Relaxed point defects in Sm2S3 (Pnma)

Each is one defect in a periodic cell, named by the atoms that it adds and removes. Nearby atoms may have rearranged, and its site needn't be the most stable one. Unless it was free, the lattice is the bulk crystal's, which may come from another functional.

One S vacancy (S35Sm24, charge +2), loosely relaxed in r2SCAN:
59
Lattice="0 0 10.6311 10.8733 0 0 0 11.9035 0" pbc="T T T"
Sm 3.346 6.942 0.031
S 9.526 2.962 0.597
S 9.561 6.945 0.597
S 9.527 10.922 0.597
S 5.857 2.905 1.339
S 5.932 6.946 1.34
S 5.852 10.986 1.339
Sm 0.1 4.95 1.977
S 2.965 4.9 2.03
Sm 0.103 8.94 1.979
S 2.965 8.982 2.029
Sm 10.763 0.992 2.089
S 8.398 4.93 3.208
S 8.398 8.965 3.209
S 8.367 0.999 3.274
Sm 5.516 4.947 3.298
Sm 5.517 8.94 3.298
Sm 5.662 0.99 3.411
S 0.582 2.924 3.967
S 0.522 6.941 3.963
S 0.58 10.961 3.967
S 4.078 2.883 4.659
S 4.106 6.946 4.677
S 4.076 11.005 4.659
Sm 8.795 6.942 5.229
Sm 8.828 3.002 5.313
Sm 8.824 10.887 5.311
Sm 2.08 4.979 5.39
Sm 2.077 8.91 5.388
Sm 2.063 0.991 5.575
S 6.809 0.993 5.935
S 6.729 4.953 5.859
S 6.729 8.932 5.859
S 10.392 4.943 6.674
S 10.387 8.95 6.674
S 10.395 0.994 6.768
Sm 5.369 2.98 7.235
Sm 5.335 6.945 7.229
Sm 5.372 10.913 7.234
S 2.482 6.942 7.421
S 2.511 3 7.511
S 2.513 10.878 7.511
S 7.931 3.007 8.502
S 7.908 6.946 8.517
S 7.932 10.884 8.501
Sm 10.736 6.944 8.644
Sm 10.774 2.978 8.711
Sm 10.775 10.91 8.711
S 4.939 0.991 9.21
S 4.975 4.991 9.224
S 4.971 8.896 9.226
S 1.276 4.99 10.033
S 1.278 8.901 10.033
S 1.5 0.998 10.423
Sm 7.474 0.991 10.498
Sm 3.406 3.123 10.459
Sm 3.401 10.769 10.461
Sm 7.52 4.973 10.576
Sm 7.517 8.915 10.577

One Sm vacancy (S36Sm23, charge -3), loosely relaxed in r2SCAN:
59
Lattice="0 0 10.6311 10.8733 0 0 0 11.9035 0" pbc="T T T"
S 9.601 2.951 0.586
S 9.555 6.946 0.606
S 9.604 10.933 0.585
S 5.939 2.977 1.343
S 5.928 6.948 1.327
S 5.933 10.917 1.341
S 3.015 0.995 1.926
Sm 0.118 4.956 2.01
S 2.983 4.972 2.007
Sm 0.122 8.939 2.013
S 2.988 8.917 2.001
Sm 0.19 0.993 2.106
S 8.372 0.998 3.203
S 8.365 4.982 3.183
S 8.367 8.916 3.182
Sm 5.522 4.968 3.34
Sm 5.525 8.926 3.339
Sm 5.403 0.992 3.371
S 0.482 3.042 3.944
S 0.477 10.849 3.946
S 0.534 6.943 3.994
S 4.142 3.057 4.699
S 4.098 6.95 4.731
S 4.141 10.835 4.699
Sm 8.814 2.953 5.242
Sm 8.795 6.944 5.242
Sm 8.812 10.938 5.24
Sm 2.081 4.853 5.441
Sm 2.077 9.04 5.438
S 6.708 0.994 5.885
S 6.772 4.976 5.901
S 6.773 8.911 5.902
S 10.295 0.993 6.671
S 10.349 4.961 6.667
S 10.347 8.935 6.668
Sm 5.284 2.966 7.25
Sm 5.287 10.93 7.249
Sm 5.338 6.945 7.28
S 2.477 6.945 7.448
S 2.553 3.116 7.607
S 2.558 10.765 7.609
S 7.926 6.949 8.544
Sm 10.769 2.943 8.608
S 7.881 2.999 8.565
S 7.885 10.891 8.561
Sm 10.772 10.949 8.611
Sm 10.748 6.945 8.667
S 4.972 0.994 9.25
S 4.996 4.985 9.271
S 4.991 8.902 9.27
S 1.261 0.998 10.036
S 1.246 4.984 10.056
S 1.247 8.906 10.056
Sm 7.539 0.991 10.614
Sm 3.336 2.991 10.556
Sm 7.539 4.953 10.614
Sm 3.336 6.941 10.614
Sm 7.535 8.942 10.613
Sm 3.334 10.903 10.555

One interstitial S atom (S37Sm24, charge -2), relaxed in r2SCAN:
61
Lattice="0 0 10.6311 10.8733 0 0 0 11.9035 0" pbc="T T T"
Sm 3.565 2.982 0.105
Sm 3.346 6.968 0.124
Sm 3.346 10.887 0.137
S 9.229 2.973 0.62
S 9.497 6.983 0.559
S 9.493 10.867 0.559
S 1.142 2.977 0.834
S 5.984 6.956 1.341
S 5.983 10.896 1.346
S 5.997 2.977 1.406
Sm 0.027 0.964 1.976
Sm 0.019 4.986 1.976
Sm 0.072 8.927 1.963
S 3.053 0.853 2.173
S 3.056 5.094 2.16
S 2.944 8.921 2.175
Sm 5.562 0.98 3.343
S 8.403 0.99 3.308
Sm 5.558 4.971 3.342
S 8.397 4.966 3.303
Sm 5.592 8.922 3.334
S 8.412 8.929 3.266
S 0.48 10.907 3.947
S 0.49 6.942 3.951
S 0.469 2.973 4.068
S 4.135 2.975 4.727
S 4.182 6.96 4.713
S 4.188 10.89 4.713
Sm 2.122 8.929 5.242
Sm 2.074 0.983 5.325
Sm 2.075 4.959 5.331
Sm 8.784 6.925 5.313
Sm 8.782 10.927 5.315
Sm 8.813 2.977 5.41
S 6.712 0.979 5.929
S 6.711 4.967 5.928
S 6.738 8.922 5.909
S 10.382 8.926 6.578
S 10.395 0.992 6.728
S 10.399 4.961 6.728
Sm 5.326 2.973 7.28
S 2.458 7.008 7.28
Sm 5.29 6.961 7.28
S 2.454 10.848 7.278
Sm 5.289 10.894 7.279
S 2.498 2.968 7.441
S 7.956 2.976 8.44
S 7.895 6.97 8.462
S 7.892 10.886 8.462
Sm 10.75 7.014 8.6
Sm 10.745 10.844 8.596
Sm 0.039 2.976 8.908
S 4.93 0.96 9.257
S 4.934 4.985 9.255
S 4.907 8.929 9.276
S 1.34 5.323 9.938
S 1.336 0.62 9.953
S 1.324 8.929 10.059
Sm 7.488 0.978 10.493
Sm 7.49 4.969 10.493
Sm 7.497 8.925 10.542

One interstitial S atom (S37Sm24, charge -1, atomic moments summing to 0.7 μB), loosely relaxed in r2SCAN:
61
Lattice="0 0 10.6311 10.8733 0 0 0 11.9035 0" pbc="T T T"
Sm 3.694 2.997 0.113
Sm 3.339 6.973 0.094
Sm 3.366 10.876 0.133
S 1.195 2.869 0.568
S 9.265 2.971 0.6
S 9.507 6.966 0.586
S 9.509 10.886 0.582
S 6.056 2.972 1.444
S 5.959 6.95 1.354
S 5.971 10.901 1.361
Sm 0.016 0.975 2.026
Sm 0.06 4.927 1.964
Sm 0.078 8.917 1.974
S 3.021 5.025 2.141
S 3.04 0.885 2.157
S 2.944 8.915 2.157
S 8.397 8.934 3.245
S 8.395 0.992 3.299
Sm 5.56 4.971 3.35
S 8.414 4.965 3.285
Sm 5.566 8.921 3.34
Sm 5.547 0.972 3.356
S 0.494 6.924 3.943
S 0.475 2.973 4.024
S 0.486 10.91 3.962
S 4.132 2.975 4.725
S 4.153 6.952 4.719
S 4.152 10.886 4.736
Sm 8.787 6.937 5.287
Sm 2.095 8.926 5.295
Sm 8.78 10.922 5.301
Sm 2.078 0.989 5.352
Sm 8.795 2.977 5.373
Sm 2.081 4.962 5.352
S 6.713 0.973 5.93
S 6.722 4.975 5.921
S 6.734 8.927 5.906
S 10.376 8.939 6.598
S 10.382 0.996 6.714
S 10.385 4.976 6.7
Sm 5.33 2.979 7.265
S 2.463 6.994 7.344
Sm 5.301 6.965 7.278
Sm 5.298 10.892 7.292
S 2.483 2.977 7.426
S 2.453 10.891 7.358
S 7.936 2.985 8.443
S 7.891 6.977 8.486
S 7.897 10.88 8.482
Sm 10.723 7.016 8.617
Sm 10.717 10.852 8.618
Sm 10.842 3.003 8.771
S 4.948 0.969 9.262
S 4.957 4.993 9.255
S 4.913 8.924 9.286
S 1.336 0.692 9.981
S 1.298 5.302 9.991
S 1.307 8.945 10.057
Sm 7.501 0.972 10.505
Sm 7.507 4.983 10.52
Sm 7.498 8.922 10.576

One interstitial Sm atom (S36Sm25, charge +3), relaxed in r2SCAN:
61
Lattice="0 0 10.6311 10.8733 0 0 0 11.9035 0" pbc="T T T"
Sm 3.365 2.997 0.104
Sm 3.332 6.934 0.109
Sm 3.358 10.879 0.111
Sm 7.519 5.052 0.19
Sm 7.521 8.827 0.195
Sm 7.562 0.983 0.559
S 9.605 2.954 0.68
S 9.619 6.935 0.671
S 9.607 10.913 0.682
S 5.892 2.989 1.475
S 5.864 6.938 1.474
S 5.889 10.884 1.476
Sm 0.167 0.986 2.018
Sm 0.144 4.958 2.032
Sm 0.147 8.913 2.034
S 2.927 0.986 2.126
S 2.944 4.933 2.155
S 2.946 8.935 2.158
S 8.361 5.011 3.193
S 8.362 8.868 3.192
S 8.357 0.989 3.25
Sm 5.342 0.984 3.352
Sm 5.468 4.975 3.444
Sm 5.47 8.894 3.446
S 0.512 2.953 4.029
S 0.478 6.935 4.028
S 0.509 10.917 4.029
S 4.038 2.979 4.789
S 4.084 6.936 4.829
S 4.038 10.895 4.788
Sm 8.826 3.112 5.1
Sm 8.822 10.762 5.094
Sm 8.772 6.938 5.323
Sm 2.057 0.986 5.434
Sm 2.028 4.993 5.443
Sm 2.028 8.882 5.445
S 6.588 0.984 5.812
S 6.732 4.952 5.958
S 6.732 8.922 5.958
S 10.336 4.959 6.698
S 10.333 8.923 6.701
S 10.265 0.984 6.762
Sm 5.162 3.113 7.33
Sm 5.164 10.762 7.329
Sm 5.336 6.944 7.399
S 2.444 2.948 7.507
S 2.462 6.933 7.509
S 2.445 10.918 7.51
Sm 7.877 0.989 7.946
S 7.937 3.375 8.703
S 7.876 6.94 8.691
Sm 10.727 6.937 8.704
S 7.932 10.507 8.71
Sm 10.845 3.067 8.764
Sm 10.848 10.809 8.768
S 5.204 0.984 9.262
S 4.926 4.963 9.378
S 4.922 8.913 9.383
S 1.343 0.99 10.063
S 1.317 4.984 10.101
S 1.319 8.891 10.102

S in place of one Sm atom (S37Sm23, charge +1), loosely relaxed in r2SCAN:
60
Lattice="0 0 10.6311 10.8733 0 0 0 11.9035 0" pbc="T T T"
Sm 7.549 4.945 0.015
Sm 3.323 6.932 0.025
Sm 7.484 1.164 0.169
Sm 7.451 8.76 0.163
Sm 3.396 10.874 0.151
S 9.334 10.98 0.203
S 9.561 3 0.58
S 9.614 6.941 0.642
S 1.056 0.29 1.357
S 5.809 2.971 1.424
S 5.867 6.895 1.412
S 5.915 10.915 1.444
Sm 0.113 4.838 1.992
Sm 0.168 8.962 1.98
S 2.771 1.172 2.127
S 2.962 4.967 2.054
S 2.978 8.879 2.132
S 8.332 1.034 3.142
S 8.385 8.941 3.114
S 8.35 4.969 3.189
Sm 5.49 4.941 3.392
Sm 5.524 8.914 3.405
Sm 5.643 0.963 3.461
S 0.493 6.942 3.945
S 0.539 10.871 3.953
S 0.504 3.062 4.077
S 4.107 10.927 4.696
S 4.108 2.918 4.758
S 4.13 6.941 4.778
Sm 8.853 10.947 5.035
Sm 8.818 2.993 5.196
Sm 8.794 6.926 5.221
Sm 1.962 1.026 5.273
Sm 2.062 8.897 5.321
Sm 2.024 4.95 5.454
S 6.738 4.949 5.932
S 6.823 0.893 6.034
S 6.816 9.019 5.981
S 10.328 8.925 6.632
S 10.315 0.983 6.677
S 10.31 5.006 6.71
Sm 5.34 2.939 7.32
Sm 5.353 6.959 7.326
S 2.512 10.913 7.336
Sm 5.23 10.922 7.268
S 2.435 2.872 7.519
S 2.473 6.966 7.469
Sm 0.092 10.863 8.443
S 7.844 2.966 8.582
S 7.879 6.957 8.631
Sm 10.644 3.034 8.677
Sm 10.73 6.964 8.685
S 8.204 10.847 9.044
S 4.969 0.947 9.316
S 4.949 4.97 9.272
S 4.951 8.966 9.306
S 1.407 1 9.997
S 1.273 4.972 10.024
S 1.304 8.963 10.042
Sm 3.346 3.088 10.578

S in place of one Sm atom (S37Sm23, charge +3), loosely relaxed in r2SCAN:
60
Lattice="0 0 10.6311 10.8733 0 0 0 11.9035 0" pbc="T T T"
Sm 3.375 3.079 0.033
Sm 3.309 6.948 0.031
S 9.296 2.905 0.208
Sm 7.439 5.101 0.163
Sm 7.436 8.785 0.163
Sm 3.366 10.857 0.158
S 9.316 10.978 0.187
Sm 7.308 0.979 0.269
S 9.611 6.959 0.633
S 1.031 0.313 1.386
S 5.806 2.965 1.483
S 5.811 6.939 1.456
S 5.852 10.881 1.486
Sm 0.138 4.946 1.996
Sm 0.157 9.005 1.952
S 2.952 4.994 2.1
S 2.951 8.882 2.147
S 2.773 1.142 2.156
S 8.328 0.992 3.09
S 8.343 4.96 3.101
S 8.37 8.938 3.112
Sm 5.486 4.945 3.444
Sm 5.645 0.964 3.533
Sm 5.514 8.918 3.454
S 0.511 3.054 3.937
S 0.488 6.948 3.912
S 0.531 10.871 3.946
S 4.097 2.925 4.741
S 4.121 10.938 4.727
S 4.152 6.933 4.807
Sm 8.867 2.973 5.025
Sm 8.855 10.926 5.037
Sm 1.959 1.005 5.214
Sm 8.803 6.943 5.192
Sm 2.067 8.905 5.335
Sm 2.037 4.976 5.371
S 6.819 4.863 6
S 6.83 9.019 6.008
S 6.872 0.986 6.124
S 10.319 1.001 6.63
S 10.326 8.912 6.617
S 10.318 4.981 6.654
Sm 5.262 2.954 7.281
S 2.515 10.938 7.332
Sm 5.246 10.925 7.293
S 2.515 2.882 7.432
Sm 5.367 6.95 7.351
S 2.465 6.933 7.456
Sm 0.093 10.866 8.428
Sm 0.045 3.026 8.473
S 7.864 6.942 8.669
Sm 10.722 6.953 8.67
S 8.165 3.018 9.041
S 8.191 10.843 9.024
S 4.956 0.987 9.305
S 4.955 4.936 9.292
S 4.933 8.964 9.31
S 1.425 0.989 10.012
S 1.264 4.931 10.042
S 1.296 8.96 10.021

S in place of one Sm atom (S37Sm23, charge -1), loosely relaxed in r2SCAN:
60
Lattice="0 0 10.6311 10.8733 0 0 0 11.9035 0" pbc="T T T"
Sm 3.339 2.943 0.034
Sm 3.338 10.948 0.034
Sm 7.503 0.988 0.059
S 9.585 6.945 0.521
S 9.528 2.965 0.6
S 9.532 10.915 0.599
S 5.897 6.944 1.283
S 5.908 2.983 1.376
S 5.904 10.905 1.376
Sm 0.092 4.942 1.906
Sm 0.098 8.944 1.911
S 2.991 0.992 2.011
S 2.933 4.993 2.044
S 2.938 8.89 2.037
Sm 0.143 0.991 2.117
S 8.335 0.996 3.161
S 8.37 5.019 3.151
S 8.376 8.879 3.151
Sm 5.559 4.977 3.327
Sm 5.562 8.906 3.323
Sm 5.393 0.989 3.399
S 0.469 3.06 3.896
S 0.501 6.938 3.915
S 0.459 10.823 3.897
S 4.136 3.11 4.733
S 4.129 6.947 4.682
S 4.133 10.773 4.734
Sm 8.822 2.97 5.186
Sm 2.06 4.94 5.208
Sm 8.795 6.942 5.242
Sm 2.05 8.946 5.205
Sm 8.819 10.917 5.185
S 6.76 0.99 5.878
S 6.787 4.957 5.892
S 6.788 8.925 5.891
S 2.915 0.982 6.547
S 10.393 4.923 6.634
S 10.387 8.965 6.636
S 10.279 0.993 6.679
Sm 5.342 6.942 7.247
Sm 5.34 2.915 7.264
S 2.47 6.942 7.323
Sm 5.343 10.974 7.261
S 2.493 2.764 7.626
S 2.489 11.11 7.629
S 7.917 6.946 8.507
Sm 10.611 2.916 8.65
S 7.838 2.981 8.577
Sm 10.773 6.942 8.582
S 7.837 10.905 8.576
Sm 10.609 10.969 8.649
S 4.911 4.953 9.224
S 4.904 8.931 9.222
S 4.974 0.992 9.334
S 1.295 4.903 9.92
S 1.299 8.984 9.917
S 1.194 0.994 10.107
Sm 7.494 4.963 10.583
Sm 3.337 6.939 10.613
Sm 7.488 8.925 10.582

S in place of one Sm atom (S37Sm23, charge -3), loosely relaxed in r2SCAN:
60
Lattice="0 0 10.6311 10.8733 0 0 0 11.9035 0" pbc="T T T"
Sm 7.518 0.973 0.01
S 9.557 2.945 0.581
S 9.536 6.919 0.563
S 9.586 10.91 0.564
S 5.931 3.002 1.349
S 5.915 6.976 1.285
S 5.914 10.917 1.345
S 2.991 0.976 1.934
Sm 0.103 4.941 1.947
S 2.944 5.02 2.026
Sm 0.093 8.917 1.994
S 2.964 8.911 2.002
Sm 0.171 0.967 2.081
S 8.35 0.983 3.161
S 8.387 4.989 3.164
S 8.35 8.885 3.174
Sm 5.584 5.042 3.305
Sm 5.518 8.952 3.331
Sm 5.38 1.022 3.37
S 0.462 3.033 3.89
S 0.454 10.834 3.923
S 0.501 6.933 3.955
S 4.199 3.188 4.594
S 4.108 6.98 4.702
S 4.104 10.847 4.683
Sm 8.802 2.958 5.202
Sm 2.089 4.913 5.239
Sm 8.789 10.926 5.215
Sm 8.77 6.946 5.254
Sm 2.061 8.998 5.393
S 6.731 0.995 5.857
S 6.775 4.986 5.888
S 6.74 8.945 5.9
S 10.368 4.916 6.626
S 10.327 8.908 6.648
S 10.257 0.98 6.668
S 2.902 1.346 6.682
Sm 5.268 2.917 7.206
Sm 5.204 11.01 7.241
Sm 5.319 6.951 7.26
S 2.454 6.849 7.382
S 2.539 3.149 7.598
S 2.522 10.464 7.648
S 7.918 6.945 8.505
S 7.854 10.906 8.547
Sm 10.643 2.905 8.621
S 7.847 2.984 8.55
Sm 10.744 6.902 8.622
Sm 10.738 10.912 8.597
S 4.962 4.972 9.246
S 4.972 1.005 9.336
S 4.988 8.899 9.259
S 1.253 0.98 9.998
S 1.262 4.908 9.984
S 1.221 8.843 10.058
Sm 3.349 2.967 10.626
Sm 7.503 4.951 10.581
Sm 3.331 6.939 10.598
Sm 7.52 8.937 10.586
Sm 3.324 10.869 10.562

S in place of one Sm atom (S37Sm23, charge -5), relaxed in r2SCAN:
60
Lattice="0 0 10.6311 10.8733 0 0 0 11.9035 0" pbc="T T T"
Sm 7.477 0.991 0.084
S 9.583 2.957 0.593
S 9.499 6.936 0.594
S 9.582 10.923 0.592
S 5.906 6.942 1.216
S 5.89 2.982 1.383
S 5.892 10.907 1.383
S 2.945 0.99 1.916
S 2.981 5.026 1.905
S 2.989 8.87 1.904
Sm 0.11 4.978 1.992
Sm 0.11 8.908 2
Sm 0.155 0.991 2.101
S 8.359 0.993 3.165
S 8.394 4.991 3.156
Sm 5.57 8.849 3.248
S 8.393 8.898 3.151
Sm 5.572 5.049 3.254
Sm 5.101 0.993 3.648
S 0.484 3.069 3.917
S 0.483 10.813 3.916
S 0.506 6.939 3.987
S 4.097 3.412 4.594
S 4.101 10.473 4.611
S 4.065 6.944 4.726
Sm 8.807 2.941 5.195
Sm 8.764 6.943 5.232
Sm 8.806 10.941 5.195
Sm 2.046 4.914 5.502
Sm 2.049 8.967 5.5
S 6.891 0.989 5.9
S 6.783 4.984 5.871
S 6.786 8.901 5.867
S 3.718 0.997 6.036
S 10.323 0.991 6.67
S 10.285 4.975 6.668
S 10.288 8.915 6.667
Sm 5.201 2.886 7.164
Sm 5.336 6.945 7.24
Sm 5.198 10.998 7.168
S 2.461 6.937 7.506
S 2.449 3.321 7.701
S 2.457 10.548 7.698
S 7.888 6.942 8.542
Sm 10.724 2.942 8.603
S 7.844 2.963 8.587
S 7.845 10.922 8.587
Sm 10.72 10.938 8.604
Sm 10.685 6.943 8.675
S 4.976 4.982 9.224
S 4.982 8.91 9.227
S 4.942 0.994 9.323
S 1.23 0.99 10.015
S 1.163 5.008 10.068
S 1.156 8.883 10.078
Sm 3.311 3.016 10.53
Sm 3.279 6.943 10.517
Sm 3.315 10.87 10.53
Sm 7.506 4.92 10.595
Sm 7.511 8.96 10.593

S in place of one Sm atom (S37Sm23, charge -2, atomic moments summing to 0.7 μB), loosely relaxed in r2SCAN:
60
Lattice="0 0 10.6311 10.8733 0 0 0 11.9035 0" pbc="T T T"
Sm 7.506 0.977 0.03
Sm 3.349 2.952 0.013
S 9.543 2.949 0.594
S 9.556 6.926 0.551
S 9.568 10.912 0.581
S 5.904 6.963 1.29
S 5.918 2.995 1.366
S 5.906 10.915 1.359
Sm 0.1 4.94 1.93
S 2.991 0.977 1.964
S 2.942 5.012 2.026
Sm 0.095 8.926 1.967
S 2.958 8.906 2.009
Sm 0.163 0.975 2.094
S 8.345 0.989 3.159
S 8.376 5.003 3.153
S 8.354 8.884 3.163
Sm 5.569 5.02 3.313
Sm 5.526 8.941 3.329
Sm 5.384 1.014 3.382
S 0.473 3.046 3.894
S 0.508 6.943 3.947
S 0.462 10.828 3.92
S 4.165 3.172 4.653
S 4.111 6.975 4.699
S 4.115 10.829 4.71
Sm 8.817 2.961 5.187
Sm 2.072 4.94 5.227
Sm 8.785 6.944 5.245
Sm 8.803 10.924 5.202
Sm 2.062 9.005 5.352
S 6.746 0.997 5.865
S 6.782 4.972 5.888
S 6.76 8.936 5.897
S 2.934 1.223 6.554
S 10.377 4.919 6.633
S 10.347 8.933 6.648
S 10.278 0.984 6.669
Sm 5.3 2.914 7.231
Sm 5.333 6.946 7.257
Sm 5.267 10.994 7.255
S 2.462 6.888 7.372
S 2.507 2.981 7.567
S 2.51 10.672 7.653
S 7.914 6.941 8.514
Sm 10.618 2.901 8.634
S 7.837 2.983 8.568
Sm 10.75 6.916 8.611
S 7.851 10.908 8.563
Sm 10.695 10.937 8.626
S 4.938 4.959 9.237
S 4.962 8.908 9.245
S 4.961 1.001 9.326
S 1.235 0.989 10.036
S 1.272 4.892 9.95
S 1.243 8.883 10.013
Sm 7.495 4.957 10.589
Sm 3.331 6.942 10.595
Sm 7.508 8.932 10.589
Sm 3.325 10.891 10.594

Sm in place of one S atom (S35Sm25, charge +3), relaxed in r2SCAN:
60
Lattice="0 0 10.6311 10.8733 0 0 0 11.9035 0" pbc="T T T"
Sm 3.172 3.137 0.005
Sm 7.521 8.915 -0.001
Sm 8.187 1.007 0.626
S 9.798 3.084 0.614
S 9.545 6.94 0.594
S 9.789 10.813 0.625
S 5.911 2.844 1.199
S 5.909 11.042 1.2
S 5.893 6.942 1.311
S 3.067 0.988 1.904
Sm 0.338 0.994 2.022
Sm 0.137 5.036 2.003
S 2.951 4.991 2.044
Sm 0.132 8.852 1.996
S 2.946 8.891 2.034
S 8.343 4.933 3.136
S 8.339 8.953 3.132
Sm 5.493 0.989 3.346
S 8.436 0.997 3.307
Sm 5.494 4.964 3.288
Sm 5.492 8.912 3.289
S 0.518 2.981 3.986
S 0.484 6.946 4.033
S 0.516 10.906 3.984
S 4.016 2.971 4.596
S 4.007 10.915 4.586
S 4.118 6.944 4.71
Sm 8.791 3.011 5.217
Sm 8.755 6.945 5.197
Sm 8.788 10.88 5.22
Sm 2.032 4.981 5.397
Sm 2.026 8.907 5.398
Sm 2 0.991 5.465
S 6.737 4.969 5.87
S 6.747 8.918 5.868
S 6.665 0.986 5.965
S 10.276 0.994 6.681
S 10.288 4.94 6.665
S 10.286 8.948 6.665
Sm 5.206 3.098 7.047
Sm 5.184 10.78 7.038
Sm 5.32 6.947 7.3
S 2.461 6.94 7.435
S 2.466 2.994 7.456
S 2.455 10.884 7.455
Sm 10.759 2.98 8.616
S 7.861 6.943 8.561
Sm 10.688 6.944 8.631
Sm 10.751 10.911 8.622
S 7.744 2.805 8.744
S 7.763 11.064 8.735
S 4.921 4.897 9.239
S 4.925 8.994 9.24
Sm 5.96 0.956 9.586
S 1.321 0.995 9.965
S 1.254 5.026 10.006
S 1.246 8.87 10
Sm 7.517 4.965 10.627
Sm 3.32 6.949 10.568
Sm 3.166 10.755 10.628

Sm in place of one S atom (S35Sm25, charge +5), loosely relaxed in r2SCAN:
60
Lattice="0 0 10.6311 10.8733 0 0 0 11.9035 0" pbc="T T T"
S 1.796 1.107 0.275
S 9.52 10.885 0.536
S 9.467 2.898 0.576
S 9.54 6.936 0.585
S 5.909 6.886 1.315
S 5.883 10.944 1.33
S 5.598 2.738 1.407
S 2.959 4.897 1.943
Sm 10.87 4.949 1.931
Sm 0.112 8.904 1.972
S 2.975 8.929 2.016
Sm 10.595 0.853 2.082
Sm 2.903 2.411 2.511
S 8.401 4.856 3.179
S 8.406 8.947 3.184
Sm 5.625 4.956 3.299
Sm 5.512 8.885 3.261
S 8.375 1.013 3.369
Sm 5.797 0.822 3.478
S 0.64 2.865 3.93
S 0.528 6.886 3.941
S 0.587 10.945 3.973
S 4.098 6.869 4.634
S 4.034 10.989 4.641
S 4.163 2.825 4.76
Sm 8.802 6.933 5.19
Sm 8.822 10.84 5.313
Sm 8.806 2.984 5.364
Sm 2.073 8.868 5.353
Sm 2.049 5.032 5.495
Sm 2.014 0.836 5.749
S 6.768 4.943 5.837
S 6.726 8.926 5.813
S 6.849 0.944 6.002
S 10.387 8.908 6.638
S 10.375 4.922 6.668
S 10.369 0.976 6.823
Sm 5.491 2.962 7.234
Sm 5.367 6.956 7.166
Sm 5.354 10.871 7.222
S 2.505 6.962 7.439
S 2.464 2.976 7.467
S 2.486 10.842 7.598
S 7.951 3.014 8.463
S 7.93 6.939 8.48
S 7.908 10.825 8.468
Sm 10.728 6.941 8.638
Sm 10.714 10.801 8.648
Sm 10.715 3.018 8.696
S 4.927 0.981 9.134
S 5.068 5.054 9.163
S 4.979 8.872 9.203
Sm 3.412 3.208 10.039
S 1.246 4.998 10.013
S 1.267 8.899 10.035
Sm 7.431 0.934 10.411
Sm 7.539 5.011 10.513
Sm 3.434 10.735 10.498
Sm 3.344 6.997 10.557
Sm 7.499 8.882 10.567

Sm in place of one S atom (S35Sm25, charge +4, atomic moments summing to 0.6 μB), loosely relaxed in r2SCAN:
60
Lattice="0 0 10.6311 10.8733 0 0 0 11.9035 0" pbc="T T T"
Sm 3.183 3.168 0.085
Sm 3.175 10.72 0.093
S 9.79 3.032 0.609
S 9.536 6.941 0.595
S 9.78 10.86 0.613
Sm 8.106 1.007 0.667
S 5.886 2.822 1.169
S 5.885 11.066 1.167
S 5.884 6.941 1.296
Sm 0.357 0.992 2.033
S 3.057 0.994 1.959
Sm 0.117 5.031 1.998
Sm 0.111 8.859 1.996
S 2.938 5.023 2.058
S 2.933 8.858 2.056
S 8.337 4.916 3.124
S 8.335 8.978 3.123
S 8.414 1.001 3.317
Sm 5.492 4.983 3.28
Sm 5.495 8.895 3.28
Sm 5.471 0.99 3.361
S 0.524 2.979 3.98
S 0.483 6.941 4.023
S 0.516 10.908 3.979
S 4.02 2.997 4.588
S 4.014 10.887 4.574
S 4.118 6.944 4.721
Sm 8.818 3.013 5.221
Sm 8.77 6.943 5.172
Sm 8.811 10.881 5.222
Sm 2.026 4.988 5.403
Sm 2.018 8.901 5.396
Sm 2.021 0.991 5.46
S 6.755 4.985 5.855
S 6.756 8.902 5.855
S 6.627 0.99 5.992
S 10.295 0.996 6.685
S 10.295 4.934 6.677
S 10.288 8.955 6.674
Sm 5.235 3.158 7.014
Sm 5.214 10.736 7
Sm 5.322 6.946 7.314
S 2.46 6.943 7.439
S 2.516 2.951 7.477
S 2.498 10.92 7.462
Sm 10.789 2.962 8.62
S 7.858 6.944 8.56
Sm 10.685 6.944 8.637
Sm 10.783 10.924 8.622
S 7.718 2.797 8.738
S 7.741 11.062 8.719
S 4.916 4.892 9.241
S 4.912 9.003 9.242
Sm 5.934 0.946 9.462
S 1.397 0.994 9.982
S 1.245 5.015 10.007
S 1.241 8.878 10.005
Sm 7.507 4.975 10.611
Sm 3.311 6.942 10.556
Sm 7.507 8.911 10.615
